Relaxed structures from a DFT study of these cases:
- MoF6 adsorbed on a full inhibitor layer of 3-hexyne (bound by hexyne → C6H9* + ½ H2; 3.4 per nm²) on bare W(110)
- the reaction MoF6 → MoF5* + F* at a full inhibitor layer of 3-hexyne (bound by hexyne → C6H9* + ½ H2; 3.4 per nm²) on bare W(110)
- MoF6 adsorbed on a full inhibitor layer of 3-hexyne (bound by hexyne → C6H9* + ½ H2; 3.4 per nm²), less one molecule per cell, on bare W(110)
- the reaction MoF6 → MoF5* + F* at a full inhibitor layer of 3-hexyne (bound by hexyne → C6H9* + ½ H2; 3.4 per nm²), less one molecule per cell, on bare W(110)

They can include metastable forms and reference structures, such as a clean host or a free molecule. Learned potentials proposed many of the starting structures, and made any amorphous part.

A slab (C30F6H45MoW84), relaxed in r2SCAN+rVV10 with the first 42 atoms held:
166
Lattice="12.9382 0 0 -5.9863 11.47 0 0 0 27.5" pbc="T T F"
W 3.862 0.273 6
W 11.586 0.819 6
W 6.373 1.365 6
W 1.159 1.912 6
W 8.883 2.458 6
W 3.669 3.004 6
W -1.545 3.55 6
W 6.179 4.096 6
W 0.965 4.643 6
W 8.69 5.189 6
W 3.476 5.735 6
W -1.738 6.281 6
W 5.986 6.827 6
W 0.772 7.374 6
W 8.497 7.92 6
W 3.283 8.466 6
W -1.931 9.012 6
W 5.793 9.558 6
W 0.579 10.104 6
W -4.635 10.651 6
W 3.09 11.197 6
W 0 0 8.235
W 7.724 0.546 8.235
W 2.51 1.092 8.235
W 10.235 1.639 8.235
W 5.021 2.185 8.235
W -0.193 2.731 8.235
W 7.531 3.277 8.235
W 2.317 3.823 8.235
W 10.042 4.37 8.235
W 4.828 4.916 8.235
W -0.386 5.462 8.235
W 7.338 6.008 8.235
W 2.124 6.554 8.235
W -3.09 7.101 8.235
W 4.635 7.647 8.235
W -0.579 8.193 8.235
W 7.145 8.739 8.235
W 1.931 9.285 8.235
W -3.283 9.832 8.235
W 4.441 10.378 8.235
W -0.772 10.924 8.235
W 8.518 7.915 10.445
W -4.637 10.645 10.435
W 3.85 0.293 10.476
W 11.561 0.802 10.497
W 6.365 1.361 10.469
W 1.154 1.918 10.486
W 8.882 2.434 10.462
W 3.67 3.027 10.454
W -1.541 3.554 10.476
W 6.174 4.084 10.483
W 0.972 4.653 10.492
W 8.69 5.172 10.465
W 3.474 5.74 10.463
W -1.734 6.295 10.452
W 5.991 6.821 10.483
W 0.777 7.375 10.471
W 3.304 8.472 10.513
W -1.925 9.027 10.486
W 5.81 9.56 10.462
W 0.578 10.099 10.479
W 3.072 11.186 10.484
W 2.52 1.1 12.619
W 10.037 4.37 12.595
W 7.36 5.999 12.649
W -3.098 7.067 12.634
W 7.124 8.73 12.617
W -3.311 9.841 12.641
W 0.063 0.033 12.689
W 7.731 0.527 12.665
W 10.2 1.676 12.666
W 4.98 2.184 12.724
W -0.201 2.735 12.685
W 7.54 3.277 12.657
W 2.336 3.828 12.678
W 4.842 4.943 12.666
W -0.418 5.451 12.663
W 2.163 6.583 12.735
W 4.659 7.654 12.691
W -0.583 8.184 12.667
W -0.77 10.974 12.74
W 1.883 9.275 12.758
W 4.463 10.382 12.765
C -1.603 9.547 14.105
C 6.229 10.153 14.141
C 9.391 0.412 14.244
C 5.832 3.532 14.163
C 0.594 4.014 14.2
C 6.631 4.706 14.23
C 1.222 5.283 14.16
C -2.375 8.363 14.174
C 2.84 10.575 14.23
C 5.554 8.907 14.259
C 5.13 2.546 14.948
C -0.913 10.491 14.943
C 6.856 11.19 14.918
C 1.772 6.329 14.983
H 2.941 8.661 15.097
C 2.326 9.551 15.081
H -0.296 2.346 15.209
H 3.384 3.746 15.236
H 1.047 7.102 15.225
H 0.057 10.111 15.201
H -4.136 10.323 15.205
H 10.489 1.957 15.257
H -3.236 6.738 15.278
H 12.151 0.4 15.404
H 5.765 1.801 15.417
H 7.509 6.274 15.404
C 9.764 1.162 15.512
H 8.048 2.472 15.517
C 0.154 3.319 15.475
C 7.241 5.217 15.536
C -2.784 7.72 15.49
H 8.201 4.702 15.649
H 4.667 7.481 15.589
C 5.413 8.278 15.637
H 3.552 0.321 15.718
C 3.913 2.939 15.747
H -1.651 4.494 15.671
H 3.662 5.645 15.79
H 6.361 7.766 15.83
C -4.876 10.907 15.761
H 3.209 2.119 15.866
H -3.581 8.323 15.941
H -0.825 6.97 15.973
H 1.576 0.371 16.076
H 1.038 3.056 16.066
C 2.712 6.055 16.127
C -1.617 11.178 16.075
H 10.296 0.499 16.2
C 8.586 1.823 16.213
C -0.833 4.126 16.303
C 1.689 9.773 16.435
C -1.626 7.533 16.456
H 4.345 9.934 16.543
H 1.161 10.718 16.533
H 5.046 0.348 16.643
H 7.881 1.085 16.595
H 5.444 5.51 16.734
H 2.912 6.975 16.681
H 0.997 8.968 16.694
H -5.116 10.359 16.68
H 4.159 3.287 16.757
H -0.34 4.986 16.756
C 6.424 5.038 16.806
H 2.282 5.34 16.84
H -1.224 8.493 16.777
C 5.12 9.219 16.8
H -2.042 10.457 16.784
H 6.275 3.979 17.019
H 8.937 2.424 17.054
H -1.246 3.516 17.105
H 6.001 9.783 17.1
H 2.47 9.767 17.202
H -1.943 6.979 17.341
F 12.271 1.161 17.7
H 6.951 5.482 17.652
H 4.784 8.649 17.669
F 1.88 1.759 17.98
F -5.068 11.011 19.023
Mo 0.493 1.348 19.177
F 0.064 3.157 19.239
F 12.026 0.947 20.309
F 1.658 1.538 20.596

A slab (C30F6H45MoW84), relaxed in r2SCAN+rVV10 with the first 42 atoms held:
166
Lattice="12.9382 0 0 -5.9863 11.47 0 0 0 27.5" pbc="T T F"
W 3.862 0.273 6
W 11.586 0.819 6
W 6.373 1.365 6
W 1.159 1.912 6
W 8.883 2.458 6
W 3.669 3.004 6
W -1.545 3.55 6
W 6.179 4.096 6
W 0.965 4.643 6
W 8.69 5.189 6
W 3.476 5.735 6
W -1.738 6.281 6
W 5.986 6.827 6
W 0.772 7.374 6
W 8.497 7.92 6
W 3.283 8.466 6
W -1.931 9.012 6
W 5.793 9.558 6
W 0.579 10.104 6
W -4.635 10.651 6
W 3.09 11.197 6
W 0 0 8.235
W 7.724 0.546 8.235
W 2.51 1.092 8.235
W 10.235 1.639 8.235
W 5.021 2.185 8.235
W -0.193 2.731 8.235
W 7.531 3.277 8.235
W 2.317 3.823 8.235
W 10.042 4.37 8.235
W 4.828 4.916 8.235
W -0.386 5.462 8.235
W 7.338 6.008 8.235
W 2.124 6.554 8.235
W -3.09 7.101 8.235
W 4.635 7.647 8.235
W -0.579 8.193 8.235
W 7.145 8.739 8.235
W 1.931 9.285 8.235
W -3.283 9.832 8.235
W 4.441 10.378 8.235
W -0.772 10.924 8.235
W 8.518 7.915 10.445
W -4.638 10.645 10.434
W 3.849 0.292 10.476
W 11.56 0.803 10.497
W 6.364 1.36 10.469
W 1.154 1.918 10.485
W 8.882 2.434 10.462
W 3.671 3.026 10.454
W -1.54 3.554 10.476
W 6.174 4.083 10.483
W 0.972 4.654 10.492
W 8.689 5.172 10.464
W 3.474 5.74 10.464
W -1.734 6.295 10.451
W 5.991 6.821 10.483
W 0.777 7.375 10.472
W 3.304 8.473 10.514
W -1.925 9.026 10.486
W 5.81 9.56 10.461
W 0.578 10.098 10.48
W 3.073 11.187 10.485
W 2.521 1.1 12.62
W 10.037 4.372 12.593
W 7.359 5.998 12.65
W -3.098 7.066 12.633
W 7.124 8.728 12.617
W -3.312 9.84 12.64
W 0.065 0.033 12.688
W 7.73 0.527 12.663
W 10.203 1.679 12.67
W 4.98 2.183 12.724
W -0.198 2.736 12.683
W 7.538 3.278 12.655
W 2.337 3.827 12.679
W 4.843 4.943 12.666
W -0.419 5.45 12.663
W 2.162 6.584 12.736
W 4.658 7.653 12.691
W -0.582 8.184 12.667
W -0.769 10.973 12.743
W 1.882 9.276 12.759
W 4.465 10.38 12.765
C -1.613 9.548 14.102
C 6.232 10.152 14.141
C 9.387 0.413 14.235
C 5.835 3.529 14.164
C 0.594 4.014 14.202
C 6.631 4.705 14.231
C 1.222 5.284 14.161
C -2.376 8.359 14.174
C 2.849 10.572 14.233
C 5.553 8.909 14.257
C 5.131 2.543 14.948
C -0.912 10.483 14.943
C 6.863 11.188 14.917
C 1.77 6.329 14.985
H 2.919 8.663 15.117
C 2.325 9.567 15.094
H 10.473 2.015 15.156
H -0.291 2.347 15.218
H 3.393 3.754 15.238
H 1.045 7.102 15.227
H 0.048 10.082 15.207
H -4.13 10.317 15.202
H -3.235 6.741 15.292
H 12.164 0.402 15.403
H 5.763 1.795 15.416
H 7.512 6.271 15.404
C 9.786 1.202 15.469
H 7.993 2.407 15.517
C 0.158 3.321 15.479
C 7.241 5.214 15.536
C -2.778 7.722 15.496
H 8.201 4.697 15.649
H 4.63 7.503 15.583
C 5.395 8.283 15.635
H 3.565 0.33 15.712
C 3.915 2.94 15.746
H -1.644 4.501 15.675
H 3.661 5.65 15.797
H 6.328 7.749 15.833
C -4.869 10.902 15.759
H 3.204 2.125 15.86
H -3.57 8.33 15.949
H -0.822 6.963 15.974
H 1.585 0.364 16.074
H 10.376 0.581 16.148
H 1.044 3.061 16.069
C 2.707 6.054 16.132
C -1.613 11.177 16.073
C 8.625 1.848 16.212
C -0.827 4.129 16.307
C 1.698 9.832 16.443
C -1.615 7.537 16.456
H 4.391 9.993 16.516
H 1.156 10.773 16.503
H 5.055 0.337 16.645
H 8.006 1.104 16.711
H 5.445 5.511 16.733
H 2.9 6.972 16.692
H 1.024 9.028 16.745
H -5.111 10.353 16.677
H 4.162 3.281 16.758
H -0.333 4.987 16.762
C 6.423 5.037 16.806
H 2.277 5.333 16.84
H -1.203 8.497 16.763
C 5.116 9.234 16.795
H -2.05 10.459 16.779
H 9.004 2.536 16.972
H 6.273 3.979 17.02
H -1.243 3.519 17.109
H 6.016 9.745 17.127
H 2.489 9.875 17.201
H -1.93 6.996 17.35
H 4.719 8.68 17.648
F 12.255 1.159 17.695
H 6.951 5.482 17.652
F 1.868 1.74 17.99
F -5.097 10.998 19.018
Mo 0.471 1.336 19.178
F 0.055 3.148 19.239
F 11.992 0.937 20.297
F 1.619 1.513 20.612

A slab (C30F6H45MoW84, net moment 0.7 μB), relaxed in r2SCAN+rVV10 with the first 42 atoms held:
166
Lattice="12.9382 0 0 -5.9863 11.47 0 0 0 27.5" pbc="T T F"
W 3.862 0.273 6
W 11.586 0.819 6
W 6.373 1.365 6
W 1.159 1.912 6
W 8.883 2.458 6
W 3.669 3.004 6
W -1.545 3.55 6
W 6.179 4.096 6
W 0.965 4.643 6
W 8.69 5.189 6
W 3.476 5.735 6
W -1.738 6.281 6
W 5.986 6.827 6
W 0.772 7.374 6
W 8.497 7.92 6
W 3.283 8.466 6
W -1.931 9.012 6
W 5.793 9.558 6
W 0.579 10.104 6
W -4.635 10.651 6
W 3.09 11.197 6
W 0 0 8.235
W 7.724 0.546 8.235
W 2.51 1.092 8.235
W 10.235 1.639 8.235
W 5.021 2.185 8.235
W -0.193 2.731 8.235
W 7.531 3.277 8.235
W 2.317 3.823 8.235
W 10.042 4.37 8.235
W 4.828 4.916 8.235
W -0.386 5.462 8.235
W 7.338 6.008 8.235
W 2.124 6.554 8.235
W -3.09 7.101 8.235
W 4.635 7.647 8.235
W -0.579 8.193 8.235
W 7.145 8.739 8.235
W 1.931 9.285 8.235
W -3.283 9.832 8.235
W 4.441 10.378 8.235
W -0.772 10.924 8.235
W 8.518 7.915 10.445
W -4.637 10.645 10.435
W 3.849 0.293 10.476
W 11.56 0.803 10.497
W 6.364 1.361 10.469
W 1.154 1.919 10.486
W 8.881 2.434 10.462
W 3.67 3.026 10.455
W -1.541 3.554 10.476
W 6.174 4.084 10.483
W 0.972 4.653 10.492
W 8.69 5.172 10.465
W 3.474 5.74 10.464
W -1.734 6.295 10.451
W 5.991 6.821 10.483
W 0.777 7.375 10.471
W 3.304 8.472 10.513
W -1.925 9.027 10.486
W 5.81 9.56 10.461
W 0.578 10.099 10.479
W 3.072 11.186 10.484
W 2.52 1.101 12.621
W 10.037 4.371 12.594
W -3.097 7.067 12.633
W 7.123 8.729 12.616
W -3.312 9.841 12.642
W 0.064 0.033 12.686
W 7.729 0.527 12.664
W 10.201 1.677 12.668
W 4.98 2.184 12.725
W -0.2 2.735 12.686
W 7.54 3.277 12.656
W 2.337 3.828 12.68
W 4.843 4.943 12.666
W -0.418 5.452 12.661
W 7.36 5.998 12.65
W 2.163 6.584 12.734
W 4.659 7.654 12.692
W -0.582 8.185 12.667
W -0.77 10.974 12.741
W 1.883 9.276 12.757
W 4.464 10.381 12.764
C -1.608 9.549 14.104
C 6.23 10.153 14.139
C 9.389 0.411 14.239
C 5.834 3.532 14.164
C 0.593 4.018 14.198
C 6.632 4.706 14.229
C 1.222 5.286 14.16
C -2.373 8.361 14.173
C 2.844 10.573 14.231
C 5.553 8.908 14.258
C -0.913 10.489 14.943
C 6.865 11.185 14.915
C 5.128 2.549 14.95
C 1.769 6.332 14.984
H 2.93 8.66 15.103
C 2.326 9.558 15.087
H 10.489 1.977 15.213
H -0.308 2.348 15.192
H 3.377 3.747 15.226
H 1.045 7.105 15.224
H 0.052 10.1 15.205
H -4.126 10.311 15.181
H -3.223 6.732 15.28
H 12.171 0.398 15.41
H 5.759 1.803 15.42
H 7.512 6.279 15.392
C 9.776 1.177 15.491
H 8.047 2.47 15.52
C 0.139 3.321 15.464
C 7.242 5.222 15.531
C -2.779 7.718 15.491
H -1.669 4.496 15.639
H 8.202 4.706 15.647
H 4.65 7.496 15.591
C 5.406 8.284 15.638
H 3.565 0.341 15.709
C 3.913 2.95 15.748
C -4.861 10.892 15.746
H 3.658 5.648 15.797
H 6.346 7.762 15.832
H 3.213 2.13 15.889
H -3.582 8.315 15.938
H -0.817 6.982 15.983
H 1.592 0.351 16.068
H 1.014 3.052 16.067
C 2.706 6.057 16.131
C -1.617 11.183 16.071
H 10.332 0.531 16.176
C 8.608 1.835 16.21
C -0.858 4.127 16.281
C 1.693 9.796 16.439
C -1.623 7.542 16.46
H 4.36 9.961 16.536
H 1.159 10.739 16.523
H 5.051 0.34 16.648
H 7.921 1.096 16.62
H 4.164 3.318 16.75
H -0.369 4.986 16.741
H 5.446 5.523 16.727
H 2.904 6.977 16.687
H 1.008 8.99 16.714
H -5.099 10.338 16.662
C 6.426 5.053 16.803
H 2.273 5.342 16.841
H -1.228 8.507 16.778
C 5.123 9.233 16.798
H -2.06 10.467 16.774
H 8.975 2.45 17.035
H 6.278 3.996 17.026
H -1.277 3.515 17.077
H 6.01 9.785 17.101
H 2.478 9.808 17.202
H -1.939 6.991 17.347
F 12.214 1.193 17.614
H 6.953 5.505 17.645
H 4.775 8.671 17.666
F 1.867 1.704 17.935
F -5.188 10.97 18.97
Mo 0.448 1.326 19.118
F 0.12 3.156 19.146
F 11.959 0.929 20.224
F 1.606 1.475 20.564

A slab (C30F6H45MoW84), relaxed in r2SCAN+rVV10 with the first 42 atoms held:
166
Lattice="12.9382 0 0 -5.9863 11.47 0 0 0 27.5" pbc="T T F"
W 3.862 0.273 6
W 11.586 0.819 6
W 6.373 1.365 6
W 1.159 1.912 6
W 8.883 2.458 6
W 3.669 3.004 6
W -1.545 3.55 6
W 6.179 4.096 6
W 0.965 4.643 6
W 8.69 5.189 6
W 3.476 5.735 6
W -1.738 6.281 6
W 5.986 6.827 6
W 0.772 7.374 6
W 8.497 7.92 6
W 3.283 8.466 6
W -1.931 9.012 6
W 5.793 9.558 6
W 0.579 10.104 6
W -4.635 10.651 6
W 3.09 11.197 6
W 0 0 8.235
W 7.724 0.546 8.235
W 2.51 1.092 8.235
W 10.235 1.639 8.235
W 5.021 2.185 8.235
W -0.193 2.731 8.235
W 7.531 3.277 8.235
W 2.317 3.823 8.235
W 10.042 4.37 8.235
W 4.828 4.916 8.235
W -0.386 5.462 8.235
W 7.338 6.008 8.235
W 2.124 6.554 8.235
W -3.09 7.101 8.235
W 4.635 7.647 8.235
W -0.579 8.193 8.235
W 7.145 8.739 8.235
W 1.931 9.285 8.235
W -3.283 9.832 8.235
W 4.441 10.378 8.235
W -0.772 10.924 8.235
W 8.514 7.915 10.444
W -4.638 10.646 10.439
W 3.851 0.293 10.478
W 11.567 0.803 10.495
W 6.365 1.361 10.466
W 1.159 1.915 10.489
W 8.901 2.461 10.47
W 3.669 3.024 10.461
W -1.536 3.551 10.471
W 6.175 4.085 10.482
W 0.971 4.649 10.486
W 8.683 5.176 10.461
W 3.475 5.736 10.465
W -1.755 6.27 10.461
W 5.983 6.824 10.481
W 0.778 7.374 10.462
W 3.303 8.473 10.514
W -1.926 9.024 10.48
W 5.81 9.564 10.462
W 0.577 10.099 10.476
W 3.071 11.19 10.478
W 2.528 1.097 12.636
W 10.213 1.67 12.637
W 7.524 3.286 12.625
W -0.398 5.447 12.624
W 7.336 6.023 12.636
W -3.115 7.062 12.611
W -0.576 8.179 12.644
W 7.117 8.735 12.615
W -3.31 9.843 12.636
W 0.08 0.029 12.708
W 7.731 0.528 12.651
W 4.972 2.181 12.736
W -0.198 2.721 12.675
W 2.336 3.82 12.687
W 4.827 4.944 12.674
W 2.172 6.582 12.733
W 4.656 7.657 12.694
W -0.767 10.974 12.738
W 10.044 4.37 12.809
W 1.885 9.276 12.751
W 4.47 10.381 12.766
C -2.36 8.339 14.135
C -1.604 9.532 14.084
C 6.201 10.168 14.149
C 9.397 0.422 14.228
C 5.89 3.52 14.154
C 0.55 4.043 14.178
C 6.632 4.727 14.209
C 1.225 5.286 14.158
C 2.83 10.589 14.209
C 5.56 8.903 14.265
F 10.082 4.351 14.743
C -0.913 10.472 14.925
H -0.724 2.548 14.999
C 5.218 2.54 14.963
C 1.756 6.349 14.97
C 6.885 11.146 14.96
H 2.951 8.683 15.09
C 2.32 9.562 15.065
H -3.287 6.702 15.186
H 1.019 7.11 15.211
H 0.051 10.087 15.196
H -4.139 10.194 15.226
H 3.395 3.604 15.342
H 7.487 6.356 15.292
H 5.866 1.772 15.37
H 10.45 1.918 15.38
C -0.072 3.367 15.378
C -2.745 7.633 15.423
H 12.225 0.401 15.451
C 9.697 1.135 15.536
H 8.125 2.609 15.478
C 7.245 5.299 15.481
H 8.216 4.819 15.611
H 4.773 7.416 15.587
C 5.449 8.272 15.645
H 3.506 0.25 15.68
H -0.767 4.07 15.845
H 3.611 5.594 15.788
H -0.923 6.536 15.778
C -4.915 10.674 15.827
H 1.533 2.048 15.874
C 4.093 2.951 15.868
H 6.432 7.842 15.859
H -3.459 8.26 15.968
C 8.461 1.797 16.126
C 2.709 6.111 16.109
C -1.636 11.144 16.051
H 10.135 0.428 16.248
H 7.641 1.086 16.219
H 3.533 2.09 16.215
C -1.545 7.278 16.284
H 1.53 0.032 16.365
C 0.884 2.759 16.381
C 1.683 9.777 16.423
H -0.936 8.162 16.481
H 4.267 9.871 16.504
H 1.143 10.714 16.53
H 5.005 0.348 16.605
H 2.996 7.059 16.567
H 7.702 9.942 16.578
H 5.447 5.559 16.699
H 1.006 8.961 16.684
H 4.443 3.483 16.758
C 6.463 5.174 16.78
C 5.053 9.186 16.8
H -2.022 10.407 16.769
H 1.502 3.521 16.855
H 2.24 5.514 16.901
H 8.66 2.199 17.12
H 6.415 4.131 17.093
H 0.327 2.24 17.161
H -1.859 6.851 17.234
H 2.463 9.781 17.192
H 5.89 9.784 17.153
H 6.979 5.727 17.566
H 4.692 8.592 17.643
F 9.539 5.06 17.758
F 11.047 2.293 18.114
F -0.823 4.706 18.255
Mo 10.48 3.895 18.825
F 8.837 3.078 19.337
F -2.091 4.321 20.558

A slab (C30F6H45MoW84), relaxed in r2SCAN+rVV10 with the first 42 atoms held:
166
Lattice="12.9382 0 0 -5.9863 11.47 0 0 0 27.5" pbc="T T F"
W 3.862 0.273 6
W 11.586 0.819 6
W 6.373 1.365 6
W 1.159 1.912 6
W 8.883 2.458 6
W 3.669 3.004 6
W -1.545 3.55 6
W 6.179 4.096 6
W 0.965 4.643 6
W 8.69 5.189 6
W 3.476 5.735 6
W -1.738 6.281 6
W 5.986 6.827 6
W 0.772 7.374 6
W 8.497 7.92 6
W 3.283 8.466 6
W -1.931 9.012 6
W 5.793 9.558 6
W 0.579 10.104 6
W -4.635 10.651 6
W 3.09 11.197 6
W 0 0 8.235
W 7.724 0.546 8.235
W 2.51 1.092 8.235
W 10.235 1.639 8.235
W 5.021 2.185 8.235
W -0.193 2.731 8.235
W 7.531 3.277 8.235
W 2.317 3.823 8.235
W 10.042 4.37 8.235
W 4.828 4.916 8.235
W -0.386 5.462 8.235
W 7.338 6.008 8.235
W 2.124 6.554 8.235
W -3.09 7.101 8.235
W 4.635 7.647 8.235
W -0.579 8.193 8.235
W 7.145 8.739 8.235
W 1.931 9.285 8.235
W -3.283 9.832 8.235
W 4.441 10.378 8.235
W -0.772 10.924 8.235
W 8.513 7.915 10.444
W -4.638 10.646 10.439
W 3.851 0.293 10.478
W 11.568 0.805 10.498
W 6.365 1.361 10.467
W 1.161 1.914 10.489
W 8.902 2.462 10.47
W 3.67 3.024 10.461
W -1.536 3.551 10.47
W 6.175 4.085 10.482
W 0.97 4.647 10.486
W 8.682 5.176 10.459
W 3.474 5.737 10.465
W -1.754 6.27 10.458
W 5.983 6.824 10.48
W 0.778 7.374 10.464
W 3.302 8.474 10.514
W -1.925 9.025 10.479
W 5.809 9.564 10.462
W 0.578 10.098 10.478
W 3.071 11.191 10.478
W 2.53 1.097 12.636
W 10.21 1.672 12.64
W 7.528 3.287 12.624
W -0.397 5.449 12.621
W 7.338 6.023 12.636
W -3.115 7.061 12.605
W -0.577 8.179 12.646
W 7.116 8.732 12.614
W -3.31 9.842 12.635
W 0.083 0.023 12.71
W 7.729 0.53 12.65
W 4.974 2.18 12.74
W -0.197 2.719 12.678
W 2.343 3.821 12.681
W 4.831 4.942 12.675
W 2.171 6.586 12.735
W 4.654 7.654 12.692
W -0.766 10.972 12.744
W 10.044 4.376 12.804
W 1.882 9.28 12.756
W 4.468 10.381 12.765
C -2.365 8.328 14.137
C -1.619 9.528 14.081
C 6.199 10.161 14.149
C 9.384 0.43 14.223
C 5.898 3.517 14.156
C 0.569 4.042 14.158
C 6.638 4.727 14.209
C 1.217 5.295 14.161
C 2.845 10.589 14.219
C 5.552 8.901 14.259
F 10.1 4.383 14.738
H -0.643 2.436 14.858
C -0.92 10.46 14.926
C 5.236 2.534 14.97
C 1.75 6.348 14.981
C 6.89 11.129 14.963
H 2.911 8.688 15.124
C 2.314 9.59 15.087
H 10.454 2 15.241
H -3.303 6.723 15.229
H 1.019 7.115 15.22
H 0.034 10.053 15.205
H -4.126 10.19 15.221
C -0.053 3.287 15.3
H 7.51 6.355 15.28
H 5.89 1.768 15.374
H 8.04 2.527 15.421
H 3.407 3.585 15.355
C -2.747 7.647 15.441
H 12.238 0.387 15.458
C 9.737 1.201 15.484
C 7.255 5.301 15.477
H 8.219 4.809 15.615
H 4.691 7.444 15.563
C 5.402 8.27 15.634
H 3.506 0.25 15.676
H 1.57 1.994 15.801
H -0.826 3.906 15.761
H 3.601 5.583 15.799
C -4.915 10.639 15.828
C 4.116 2.946 15.883
H -0.992 6.461 15.877
H 6.362 7.795 15.856
H -3.444 8.298 15.979
C 8.546 1.881 16.143
C 2.694 6.089 16.123
C -1.642 11.139 16.05
H 10.252 0.548 16.194
H 3.569 2.086 16.25
C 0.89 2.674 16.31
C -1.549 7.296 16.309
H -0.87 8.146 16.402
C 1.694 9.883 16.435
H -4.473 11.45 16.404
H 7.821 1.158 16.516
H 7.697 9.875 16.545
H 4.336 9.965 16.468
H 1.112 10.8 16.466
H 5.005 0.34 16.601
H 2.973 7.028 16.606
H 5.454 5.588 16.684
H 1.476 3.441 16.815
H 4.471 3.496 16.76
C 6.467 5.199 16.774
H 1.06 9.062 16.778
C 5.031 9.196 16.79
H -2.032 10.407 16.77
H 2.221 5.472 16.897
H 8.889 2.497 16.973
H 0.322 2.125 17.061
H 6.412 4.159 17.098
H 5.901 9.696 17.208
H 2.488 9.993 17.183
H -1.874 7.027 17.315
H 6.983 5.761 17.555
H 4.561 8.628 17.595
F 9.499 4.87 17.781
F 11.093 2.768 17.927
F -0.262 4.878 18.179
Mo -1.95 4.482 18.787
F -2.064 6.191 19.611
F 10.774 3.654 20.4

A slab (C30F6H45MoW84, net moment 1.6 μB), relaxed in r2SCAN+rVV10 with the first 42 atoms held:
166
Lattice="12.9382 0 0 -5.9863 11.47 0 0 0 27.5" pbc="T T F"
W 3.862 0.273 6
W 11.586 0.819 6
W 6.373 1.365 6
W 1.159 1.912 6
W 8.883 2.458 6
W 3.669 3.004 6
W -1.545 3.55 6
W 6.179 4.096 6
W 0.965 4.643 6
W 8.69 5.189 6
W 3.476 5.735 6
W -1.738 6.281 6
W 5.986 6.827 6
W 0.772 7.374 6
W 8.497 7.92 6
W 3.283 8.466 6
W -1.931 9.012 6
W 5.793 9.558 6
W 0.579 10.104 6
W -4.635 10.651 6
W 3.09 11.197 6
W 0 0 8.235
W 7.724 0.546 8.235
W 2.51 1.092 8.235
W 10.235 1.639 8.235
W 5.021 2.185 8.235
W -0.193 2.731 8.235
W 7.531 3.277 8.235
W 2.317 3.823 8.235
W 10.042 4.37 8.235
W 4.828 4.916 8.235
W -0.386 5.462 8.235
W 7.338 6.008 8.235
W 2.124 6.554 8.235
W -3.09 7.101 8.235
W 4.635 7.647 8.235
W -0.579 8.193 8.235
W 7.145 8.739 8.235
W 1.931 9.285 8.235
W -3.283 9.832 8.235
W 4.441 10.378 8.235
W -0.772 10.924 8.235
W 8.513 7.915 10.445
W -4.638 10.647 10.439
W 3.851 0.293 10.479
W 11.568 0.804 10.498
W 6.365 1.361 10.466
W 1.16 1.915 10.49
W 8.901 2.461 10.47
W 3.669 3.024 10.461
W -1.535 3.551 10.471
W 6.175 4.086 10.483
W 0.97 4.648 10.487
W 8.682 5.177 10.461
W 3.475 5.736 10.465
W -1.755 6.27 10.46
W 5.983 6.823 10.481
W 0.778 7.374 10.462
W 3.303 8.473 10.513
W -1.926 9.024 10.48
W 5.81 9.564 10.462
W 0.578 10.098 10.476
W 3.072 11.191 10.478
W 7.73 0.528 12.65
W 2.528 1.098 12.638
W 10.208 1.669 12.639
W 7.525 3.285 12.625
W -0.398 5.45 12.623
W 7.337 6.023 12.639
W -3.114 7.062 12.611
W -0.576 8.182 12.645
W 7.116 8.734 12.614
W -3.311 9.844 12.637
W 0.082 0.024 12.711
W 4.971 2.182 12.736
W -0.201 2.72 12.684
W 2.34 3.821 12.683
W 4.829 4.943 12.674
W 2.173 6.584 12.731
W 4.655 7.655 12.692
W 1.885 9.277 12.75
W -0.766 10.975 12.737
W 10.043 4.371 12.805
W 4.47 10.38 12.764
C -2.359 8.34 14.135
C -1.606 9.534 14.082
C 9.395 0.421 14.224
C 5.894 3.518 14.156
C 0.562 4.049 14.163
C 6.635 4.725 14.208
C 1.219 5.298 14.161
C 6.199 10.162 14.15
C 2.835 10.587 14.211
C 5.556 8.9 14.261
F 10.087 4.351 14.735
H -0.678 2.474 14.883
C -0.915 10.474 14.925
C 5.22 2.541 14.967
C 1.755 6.352 14.976
C 6.885 11.135 14.964
H 2.938 8.681 15.093
C 2.321 9.57 15.072
H -3.266 6.7 15.206
H 1.026 7.123 15.206
H 0.047 10.087 15.201
H -4.141 10.178 15.225
C -0.065 3.313 15.316
H 7.508 6.357 15.272
H 5.866 1.769 15.369
H 10.442 1.934 15.364
H 3.392 3.596 15.353
C -2.732 7.638 15.429
H 12.227 0.39 15.457
C 9.696 1.145 15.525
H 8.124 2.619 15.475
C 7.254 5.303 15.473
H 8.222 4.818 15.609
H 4.724 7.421 15.562
C 5.422 8.259 15.633
H 3.508 0.264 15.671
H 1.572 2.029 15.808
H -0.808 3.959 15.789
H 3.594 5.58 15.818
H -0.915 6.535 15.805
H 6.391 7.8 15.846
C -4.916 10.657 15.828
C 4.105 2.961 15.881
H -3.449 8.264 15.971
C -1.642 11.15 16.047
C 8.456 1.8 16.116
C 2.69 6.101 16.127
H 10.145 0.45 16.24
H 7.636 1.087 16.193
H 3.561 2.104 16.259
C 0.882 2.697 16.321
C -1.522 7.306 16.285
H 1.53 0.01 16.371
H -0.904 8.192 16.438
C 1.692 9.798 16.43
H 4.306 9.907 16.494
H 1.132 10.724 16.525
H 5.001 0.346 16.608
H 2.976 7.045 16.596
H 7.698 9.921 16.574
H 5.46 5.581 16.694
H 1.037 8.971 16.714
H 1.453 3.468 16.838
H 4.468 3.516 16.751
C 6.476 5.199 16.776
C 5.045 9.172 16.795
H -2.039 10.413 16.759
H 2.201 5.504 16.905
H 0.32 2.136 17.067
H 8.651 2.191 17.115
H 6.435 4.161 17.108
H 5.904 9.715 17.183
H 2.479 9.837 17.19
H -1.826 6.916 17.254
H 6.998 5.763 17.551
H 4.629 8.585 17.617
F 9.559 5.157 17.699
F 11.044 2.377 17.93
F -0.77 4.764 18.103
Mo 10.522 3.965 18.74
F 8.859 3.138 19.238
F -1.991 4.334 20.476
